Relaxed surfaces of Ba2SeO5 (Pnma)

Miller indices refer to the conventional cell with roughly a = 7.6 Å, b = 6.0 Å, c = 11.6 Å. A slab's termination, or an adsorbate's site, needn't be the most stable one. Unless it was free, the lattice is the bulk crystal's, which may come from another functional.

A (011) slab (16 Ba, 40 O and 8 Se atoms), relaxed in r2SCAN with the first 28 atoms held:
64
Lattice="7.5426 0 0 0 12.7923 0 0 0 26.6382" pbc="T T F"
O 2.213 3.892 11.38
O 1.559 10.288 11.38
O 2.369 1.403 11.709
O 1.402 7.799 11.709
O 0.011 2.001 12.017
O 3.76 8.397 12.017
Ba 4.987 2.74 12.397
Se 1.413 2.82 12.438
Ba 6.327 9.136 12.397
Se 2.359 9.216 12.438
O 5.33 0.09 12.713
O 5.984 6.486 12.713
O 0.43 4.11 13.101
O 3.341 10.507 13.101
O 4.201 4.959 13.537
O 7.113 11.355 13.537
O 2.213 2.584 13.925
O 1.559 8.98 13.925
Se 5.184 6.249 14.2
Ba 1.216 6.329 14.241
Se 6.13 12.645 14.2
Ba 2.555 12.725 14.241
O 7.532 0.673 14.622
O 3.782 7.069 14.622
O 5.173 1.271 14.929
O 6.14 7.667 14.929
O 5.984 5.178 15.258
O 5.33 11.574 15.258
Se 5.767 2.747 8.848
Se 5.546 9.143 8.848
O 1.993 0.196 8.883
O 2.074 5.16 8.875
O 1.778 6.592 8.883
O 1.698 11.556 8.875
Ba 2.404 2.634 9.058
O 7.418 2.826 9.056
Ba 1.367 9.03 9.058
O 3.896 9.222 9.056
O 5.26 1.385 9.749
O 6.053 7.781 9.749
O 5.226 4.018 9.875
O 6.088 10.415 9.875
Ba 0.066 5.517 10.537
Ba 3.706 11.913 10.537
Ba 3.705 6.202 10.701
Ba 0.066 12.599 10.701
Ba 7.477 2.867 15.938
Ba 3.837 9.263 15.938
Ba 3.837 3.552 16.101
Ba 7.477 9.948 16.101
O 1.455 5.051 16.763
O 2.316 11.447 16.763
O 2.282 1.288 16.889
O 1.489 7.684 16.889
Ba 5.139 0.039 17.581
O 3.647 6.244 17.583
Ba 6.175 6.436 17.581
O 0.125 12.64 17.583
O 5.549 2.477 17.755
O 5.845 3.909 17.763
Se 1.996 6.323 17.79
O 5.765 8.874 17.755
O 5.469 10.305 17.763
Se 1.775 12.719 17.79

A (111) slab (24 Ba, 60 O and 12 Se atoms), relaxed in r2SCAN with the first 44 atoms held:
96
Lattice="9.544 0 0 3.5831 12.2803 0 0 0 29.7039" pbc="T T F"
O 5.587 6.494 12.182
O 5.313 2.504 12.371
Ba 9.262 9.789 12.602
O 4.139 10.621 12.647
Se 12.906 12.192 12.635
O 4.56 0.131 12.731
O 8.567 1.608 12.691
Se 3.804 1.828 12.788
O 3.027 3.399 12.776
Ba 7.449 4.23 12.82
O 11.397 11.516 13.052
O 11.123 7.526 13.24
Se 6.343 7.75 13.325
O 10.123 5.225 13.423
O 0.887 0.442 13.777
O 7.451 6.573 13.773
O 4.834 7.944 14.095
Ba 3.648 5.528 14.161
O 7.12 8.867 14.428
O 3.559 1.653 14.466
Ba 0.885 2.786 14.728
Ba 6.629 0.92 14.783
Ba 6.498 11.36 14.921
Ba 12.242 9.494 14.976
O 9.568 10.628 15.238
O 6.007 3.413 15.275
Ba 9.479 6.752 15.543
O 8.293 4.337 15.609
O 5.676 5.707 15.93
O 12.24 11.838 15.927
O 3.004 7.056 16.281
Se 6.784 4.53 16.379
O 2.004 4.755 16.464
O 1.73 0.765 16.652
Ba 5.678 8.05 16.884
O 10.1 8.882 16.928
Se 9.323 10.452 16.916
O 4.56 10.672 17.012
O 8.567 12.15 16.973
Se 0.221 0.089 17.069
O 8.988 1.659 17.057
Ba 3.866 2.491 17.102
O 7.814 9.776 17.333
O 7.54 5.786 17.522
Se 3.239 2.108 8.117
O 9.987 11.125 8.24
O 9.818 8.348 8.316
O 2.569 3.648 8.633
Ba 2.16 6.346 8.553
O 2.114 1.021 8.752
O 4.577 1.976 9.144
Se 9.793 9.784 9.133
O 4.301 6.875 9.323
O 8.317 9.88 9.927
Ba 7.25 6.94 9.955
O 6.978 4.484 10.069
O 7.515 3.154 10.324
O 10.947 9.775 10.328
Ba 10.206 2.713 10.508
Ba 4.453 4.415 10.506
Ba 6.607 0.854 10.568
Ba 6.093 11.362 10.632
O 9.532 0.098 10.942
O 9.561 5.171 10.992
O 2.33 6.097 11.291
Ba 3.682 8.35 11.344
O 9.337 7.512 11.521
O 2.733 1.342 11.572
O 6.579 8.788 11.956
Se 10.361 6.278 12.075
Se 2.766 6.003 17.629
O 6.548 3.493 17.748
O 10.394 10.938 18.131
O 3.79 4.769 18.183
Ba 9.445 3.93 18.36
O 10.797 6.183 18.413
O 3.566 7.11 18.712
O 3.595 12.182 18.762
Ba 7.034 0.918 19.072
Ba 6.52 11.427 19.136
Ba 8.674 7.865 19.198
Ba 2.921 9.568 19.195
O 2.18 2.506 19.376
O 5.612 9.126 19.38
O 6.149 7.796 19.635
Ba 5.877 5.34 19.749
O 4.81 2.401 19.777
O 8.826 5.405 20.381
Se 3.334 2.496 20.571
O 8.551 10.305 20.56
O 11.013 11.259 20.952
O 10.558 8.632 21.071
Ba 10.967 5.934 21.151
O 3.309 3.932 21.388
O 3.141 1.155 21.464
Se 9.888 10.172 21.587

A (012) slab (24 Ba, 60 O and 12 Se atoms), relaxed in r2SCAN with the first 38 atoms held:
96
Lattice="7.5426 0 0 0 16.3167 0 0 0 28.0415" pbc="T T F"
O 1.559 1.214 11.935
O 5.33 5.299 12.029
O 0.011 7.332 11.978
O 2.213 9.328 11.978
O 5.984 13.501 11.986
O 3.782 15.497 11.986
Ba 3.758 11.631 12.204
O 7.113 3.589 12.324
O 6.14 15.966 12.467
Ba 4.987 7.912 12.575
Se 1.413 7.975 12.639
Se 6.13 4.6 13.364
Ba 2.555 4.663 13.428
O 1.402 12.926 13.535
O 0.43 8.986 13.679
Ba 3.785 0.944 13.798
O 5.33 3.247 14.025
O 7.532 5.243 14.024
O 2.213 7.276 13.973
O 3.76 13.394 14.017
O 1.559 15.39 14.016
O 5.984 11.361 14.068
Ba 0.014 1.377 14.243
O 4.201 9.651 14.363
O 5.173 5.712 14.506
Ba 6.327 13.974 14.613
Se 2.359 14.037 14.678
Se 5.184 10.663 15.403
Ba 1.216 10.726 15.467
O 2.369 2.672 15.574
O 3.341 15.049 15.718
Ba 7.529 7.007 15.837
O 1.559 13.339 16.012
O 5.33 1.107 16.107
O 0.011 3.14 16.056
O 2.213 5.136 16.055
O 5.984 9.31 16.064
O 3.782 11.306 16.063
O 0.311 11.878 7.427
O 5.578 9.152 7.806
O 2.183 13.752 7.862
O 0.132 7.318 8.12
O 2.782 11.206 8.4
Se 1.558 12.327 8.37
Ba 3.732 15.743 8.434
Se 6.609 8.352 8.817
Ba 5.488 11.751 8.76
O 6.1 3.891 9.159
Ba 3.036 8.775 9.484
O 1.763 0.492 9.63
O 3.919 1.692 9.569
O 0.037 9.455 9.596
Ba 4.062 4.602 9.732
O 5.594 7.413 9.775
O 1.638 3.123 9.933
O 0.985 12.479 9.933
O 5.994 15.516 9.965
Ba 0.16 5.344 10.2
O 4.21 13.79 10.239
Ba 6.628 1.829 10.381
Se 2.495 1.822 10.581
O 5.029 10.234 10.672
Se 5.196 14.858 11.327
Ba 1.136 14.894 11.413
O 2.451 6.914 11.504
O 3.495 2.725 11.728
Ba 7.389 10.925 11.864
Ba 3.618 7.713 16.177
O 7.267 15.913 16.314
O 6.222 11.723 16.537
Ba 4.907 3.744 16.629
Se 1.425 3.779 16.715
O 1.257 8.403 17.37
Se 6.266 0.499 17.461
Ba 2.857 0.492 17.66
O 0.439 4.847 17.802
Ba 3.932 13.294 17.841
O 2.223 3.121 18.077
O 4.757 6.159 18.108
O 5.409 15.515 18.108
O 1.823 11.225 18.266
Ba 0.291 14.035 18.309
O 5.534 1.828 18.412
O 3.808 9.183 18.445
O 0.148 0.629 18.472
Ba 6.808 9.862 18.558
O 2.328 14.746 18.882
Se 2.838 10.285 19.225
Ba 1.717 6.887 19.281
Ba 7.503 2.894 19.608
O 6.554 7.431 19.642
Se 5.33 6.311 19.671
O 3.903 11.32 19.921
O 5.954 4.886 20.18
O 1.807 9.485 20.235
O 4.082 6.76 20.614

A (001) slab (8 Ba, 20 O and 4 Se atoms), relaxed in r2SCAN with the first 12 atoms held:
32
Lattice="5.8478 0 0 0 7.5426 0 0 0 27.1874" pbc="T T F"
O 0.031 5.984 12.208
O 2.893 5.984 12.208
Se 1.462 5.184 12.677
Ba 1.462 1.216 12.767
O 4.386 1.402 12.917
O 1.462 3.782 13.599
O 4.386 3.76 13.589
O 1.462 6.14 14.271
Ba 4.386 6.327 14.421
Se 4.386 2.359 14.51
O 2.955 1.559 14.98
O 5.817 1.559 14.98
O 1.462 0.306 7.557
Ba 1.462 5.155 8.786
Se 1.462 1.281 8.859
O 0.118 2.223 9.015
O 2.806 2.223 9.015
O 4.386 5.497 9.239
O 1.462 0.212 10.167
Ba 4.386 7.499 10.405
Ba 4.386 3.748 10.963
O 1.462 4.197 11.17
O 4.386 3.345 16.017
Ba 1.462 3.795 16.225
Ba 1.462 0.044 16.782
O 4.386 7.331 17.02
O 1.462 2.046 17.948
O 3.042 5.32 18.173
O 5.73 5.32 18.173
Se 4.386 6.262 18.328
Ba 4.386 2.387 18.402
O 4.386 7.237 19.63

A (001) slab (8 Ba, 20 O and 4 Se atoms), relaxed in r2SCAN with the first 14 atoms held:
32
Lattice="5.8478 0 0 0 7.5426 0 0 0 26.557" pbc="T T F"
O 1.462 6.14 11.111
Ba 4.386 6.327 11.261
Se 4.386 2.359 11.351
O 2.955 1.559 11.82
O 5.817 1.559 11.82
O 4.386 3.341 12.802
Ba 1.462 3.785 12.968
Ba 1.462 0.014 13.589
O 4.386 7.113 13.756
O 2.955 5.33 14.737
O 5.817 5.33 14.737
Se 4.386 6.13 15.206
Ba 4.386 2.555 15.296
O 1.462 2.369 15.446
Ba 4.386 3.917 8.041
O 1.462 4.006 8.038
O 0.056 5.919 8.991
O 2.868 5.919 8.991
Se 1.462 5.078 9.462
Ba 1.462 1.075 9.637
O 4.386 1.474 9.763
O 1.462 3.707 10.45
O 4.386 3.823 10.465
O 4.386 0.052 16.092
O 1.462 7.479 16.107
O 4.386 5.245 16.794
Ba 1.462 4.846 16.92
Se 1.462 1.307 17.095
O 0.056 2.148 17.566
O 2.868 2.148 17.566
Ba 4.386 0.145 18.516
O 1.462 0.235 18.52

A (111) slab (24 Ba, 60 O and 12 Se atoms), relaxed in r2SCAN with the first 36 atoms held:
96
Lattice="9.544 0 0 3.5831 12.2803 0 0 0 28.7831" pbc="T T F"
Ba 4.468 4.525 12.126
Ba 10.212 2.66 12.182
Ba 6.498 0.819 12.32
Ba 6.281 11.234 12.375
O 9.568 0.086 12.636
O 9.591 5.152 12.674
Ba 3.518 8.491 12.942
O 2.332 6.076 13.008
O 2.696 1.297 13.325
O 9.259 7.447 13.329
O 6.587 8.795 13.68
Se 10.367 6.27 13.778
O 5.587 6.494 13.862
O 5.313 2.504 14.051
Ba 9.262 9.789 14.282
O 4.139 10.621 14.327
Se 12.906 12.192 14.315
O 4.56 0.131 14.411
O 8.567 1.608 14.372
Se 3.804 1.828 14.468
O 3.027 3.399 14.456
Ba 7.449 4.23 14.501
O 11.397 11.516 14.732
O 11.123 7.526 14.921
Se 6.343 7.75 15.005
O 10.123 5.225 15.103
O 0.887 0.442 15.458
O 7.451 6.573 15.454
Ba 3.648 5.528 15.841
O 4.834 7.944 15.775
O 3.559 1.653 16.147
O 7.12 8.867 16.109
Ba 0.885 2.786 16.408
Ba 6.629 0.92 16.464
Ba 6.498 11.36 16.601
Ba 12.242 9.494 16.657
O 3.686 2.4 8.188
Ba 5.982 0.875 8.391
Ba 4.788 4.901 8.386
O 3.375 7.124 8.502
O 4.219 9.527 8.528
O 6.813 3.252 8.557
O 5.981 7.548 8.905
Ba 7.18 9.918 8.906
O 3.682 0.12 9.239
Se 4.46 8.082 9.44
O 10.099 10.756 9.5
Se 3.243 1.845 9.741
O 9.144 8.263 9.924
O 8.994 4.123 9.966
O 7.845 1.652 10.13
Ba 12.789 11.372 10.104
Se 7.491 3.454 10.159
Ba 10.915 6.111 10.201
O 1.767 1.205 10.31
O 2.803 3.546 10.269
O 6.427 4.877 10.324
O 11.465 8.675 10.644
O 4.643 1.889 10.735
Se 9.991 9.584 10.747
O 4.228 6.934 10.796
O 5.144 9.288 10.791
Ba 7.202 7.16 11.534
O 8.409 9.984 11.483
O 7.291 3.272 11.908
O 10.759 10.481 12.055
O 5.951 3.538 16.728
O 9.419 10.747 16.875
Ba 9.508 6.859 17.249
O 8.301 4.035 17.3
Se 6.719 4.435 18.037
O 2.022 4.732 17.993
O 2.938 7.086 17.987
O 12.067 12.13 18.048
O 5.245 5.345 18.139
O 1.816 0.534 18.473
O 10.283 9.142 18.46
O 4.363 10.474 18.514
Ba 5.795 7.908 18.583
Se 9.219 10.565 18.624
O 5.282 0.088 18.653
Ba 3.921 2.647 18.679
O 7.716 9.896 18.817
O 7.567 5.756 18.859
Se 3.923 12.175 19.042
O 6.611 3.264 19.284
Se 2.706 5.937 19.343
O 9.445 1.619 19.544
Ba 9.53 4.101 19.877
O 10.729 6.471 19.878
O 9.897 10.768 20.226
O 2.947 4.493 20.255
O 3.791 6.895 20.281
Ba 7.145 0.864 20.392
Ba 11.922 9.118 20.398
O 3.48 11.62 20.595

A (001) slab (16 Ba, 40 O and 8 Se atoms), relaxed in r2SCAN with the first 40 atoms held:
64
Lattice="5.8478 0 0 0 7.5426 0 0 0 38.5649" pbc="T T F"
Se 1.462 5.184 12.677
Ba 1.462 1.216 12.767
O 4.386 1.402 12.917
O 1.462 3.782 13.599
O 4.386 3.76 13.589
O 1.462 6.14 14.271
Ba 4.386 6.327 14.421
Se 4.386 2.359 14.51
O 2.955 1.559 14.98
O 5.817 1.559 14.98
O 4.386 3.341 15.961
Ba 1.462 3.785 16.128
Ba 1.462 0.014 16.748
O 4.386 7.113 16.915
O 2.955 5.33 17.896
O 5.817 5.33 17.896
Se 4.386 6.13 18.366
Ba 4.386 2.555 18.456
O 1.462 2.369 18.605
O 1.462 0.011 19.277
O 4.386 7.532 19.287
O 4.386 5.173 19.96
Ba 1.462 4.987 20.109
Se 1.462 1.413 20.199
O 0.031 2.213 20.668
O 2.893 2.213 20.668
O 1.462 0.43 21.65
Ba 4.386 7.529 21.817
Ba 4.386 3.758 22.437
O 1.462 4.201 22.604
O 0.031 5.984 23.585
O 2.893 5.984 23.585
Ba 1.462 1.216 24.144
Se 1.462 5.184 24.054
O 4.386 1.402 24.294
O 1.462 3.782 24.976
O 4.386 3.76 24.966
O 1.462 6.14 25.648
Ba 4.386 6.327 25.798
Se 4.386 2.359 25.888
O 1.462 0.324 7.554
Ba 1.462 5.17 8.8
Se 1.462 1.305 8.852
O 0.119 2.249 9.004
O 2.805 2.249 9.004
O 4.386 5.511 9.244
O 1.462 0.239 10.162
Ba 4.386 7.515 10.397
Ba 4.386 3.76 10.97
O 1.462 4.184 11.185
O 0.046 6.013 12.191
O 2.878 6.013 12.191
O 2.97 1.529 26.374
O 5.802 1.529 26.374
O 4.386 3.359 27.38
Ba 1.462 3.783 27.595
Ba 1.462 0.027 28.168
O 4.386 7.304 28.403
O 1.462 2.032 29.321
O 3.042 5.294 29.561
O 5.729 5.294 29.561
Se 4.386 6.237 29.713
Ba 4.386 2.373 29.765
O 4.386 7.218 31.011

A (012) slab (40 Ba, 100 O and 20 Se atoms), relaxed in r2SCAN with the first 60 atoms held:
160
Lattice="7.5426 0 0 0 16.3167 0 0 0 36.1968" pbc="T T F"
O 5.984 11.361 14.068
Ba 0.014 1.377 14.243
O 4.201 9.651 14.363
O 5.173 5.712 14.506
Ba 6.327 13.974 14.613
Se 2.359 14.037 14.678
Se 5.184 10.663 15.403
Ba 1.216 10.726 15.467
O 2.369 2.672 15.574
O 3.341 15.049 15.718
Ba 7.529 7.007 15.837
O 1.559 13.339 16.012
O 5.33 1.107 16.107
O 0.011 3.14 16.056
O 2.213 5.136 16.055
O 5.984 9.31 16.064
O 3.782 11.306 16.063
Ba 3.758 7.439 16.282
O 7.113 15.714 16.401
O 6.14 11.774 16.545
Ba 4.987 3.72 16.652
Se 1.413 3.783 16.717
Se 6.13 0.409 17.441
Ba 2.555 0.471 17.506
O 1.402 8.734 17.613
O 0.43 4.794 17.756
Ba 3.785 13.069 17.876
O 7.532 1.051 18.102
O 2.213 3.084 18.051
O 5.984 7.17 18.146
O 3.76 9.203 18.095
O 1.559 11.198 18.094
O 5.33 15.372 18.103
Ba 0.014 13.502 18.321
O 4.201 5.46 18.44
O 5.173 1.52 18.584
Ba 6.327 9.783 18.691
Se 2.359 9.845 18.755
Ba 1.216 6.534 19.545
Se 5.184 6.471 19.48
O 2.369 14.797 19.652
O 3.341 10.857 19.795
Ba 7.529 2.815 19.915
O 2.213 0.944 20.133
O 5.984 5.118 20.142
O 3.782 7.114 20.141
O 1.559 9.147 20.09
O 0.011 15.265 20.134
O 5.33 13.232 20.185
Ba 3.758 3.248 20.36
O 7.113 11.522 20.479
O 6.14 7.583 20.623
Ba 4.987 15.845 20.73
Se 1.413 15.908 20.794
Se 6.13 12.534 21.519
Ba 2.555 12.596 21.583
O 1.402 4.542 21.691
O 0.43 0.603 21.834
Ba 3.785 8.877 21.954
O 2.213 15.21 22.129
O 0.241 12.058 7.611
O 5.338 8.986 7.727
O 7.521 7.23 8.084
O 2.781 11.308 8.179
O 2.033 13.916 8.24
Se 1.558 12.371 8.51
Ba 3.757 15.777 8.577
Se 6.438 8.272 8.733
Ba 5.424 11.64 8.739
O 6.184 3.84 9.208
O 3.824 1.833 9.427
O 7.354 9.499 9.383
Ba 2.927 8.859 9.496
Ba 4.11 4.585 9.605
O 1.705 0.595 9.746
O 5.479 7.351 9.768
O 6.218 15.341 9.928
O 1.211 12.22 10.138
O 1.692 3.238 10.24
O 4.333 13.599 10.241
Ba 0.16 5.37 10.291
Ba 6.593 1.793 10.43
Se 2.551 1.85 10.663
O 4.832 10.176 10.679
Se 5.313 14.72 11.226
Ba 1.191 14.842 11.383
O 3.899 15.715 11.365
O 2.456 6.937 11.483
O 0.053 7.663 11.649
O 3.737 2.568 11.742
Ba 7.226 10.719 11.815
O 6.161 13.365 11.903
O 5.298 5.218 12.007
O 2.142 9.412 12.019
O 1.683 1.24 12.1
Ba 3.618 11.643 12.308
O 7.134 3.457 12.443
Ba 4.986 7.838 12.536
O 6.112 15.782 12.504
Se 1.428 7.965 12.608
Ba 2.593 4.524 13.396
Se 6.124 4.571 13.355
O 1.464 12.836 13.614
Ba 3.844 0.735 13.714
O 3.771 13.774 13.735
O 7.531 5.454 13.756
O 0.369 8.829 13.76
O 2.256 7.235 13.938
O 1.487 15.358 14.023
O 5.291 3.249 14.078
O 1.52 7.005 22.119
O 5.258 11.213 22.174
O 6.027 3.019 22.258
O 4.14 1.425 22.437
O 3.76 4.8 22.441
Ba 0.072 9.519 22.482
O 0 12.797 22.462
O 5.235 13.735 22.583
Se 2.353 5.683 22.842
Ba 6.364 5.73 22.801
Se 5.199 2.289 23.589
Ba 1.215 2.416 23.661
O 2.341 10.789 23.693
O 3.363 6.797 23.754
Ba 7.389 14.928 23.889
O 5.454 9.014 24.096
O 5.913 0.842 24.178
O 1.527 5.036 24.19
O 2.389 13.205 24.294
Ba 3.455 15.852 24.381
O 3.825 2.591 24.548
O 7.508 7.686 24.455
O 6.228 3.317 24.714
O 0.128 10.856 24.832
Ba 4.962 11.728 24.814
Se 1.542 11.851 24.971
O 1.061 0.078 25.517
Se 6.322 8.405 25.534
Ba 2.822 8.461 25.767
Ba 3.931 4.884 25.906
O 5.463 7.016 25.956
O 0.562 12.972 25.956
O 4.982 14.351 26.059
O 2.447 11.23 26.268
O 1.708 2.903 26.429
O 5.477 9.659 26.451
Ba 0.339 5.669 26.592
Ba 6.698 1.395 26.7
O 3.583 0.755 26.814
O 0.052 8.421 26.77
O 2.413 6.414 26.989
Se 2.667 1.982 27.464
Ba 1.653 14.93 27.458
Ba 7.528 10.794 27.62
Se 5.33 14.2 27.687
O 5.805 12.655 27.957
O 6.553 15.263 28.018
O 3.75 3.024 28.113
O 1.567 1.269 28.47
O 4.012 14.513 28.586
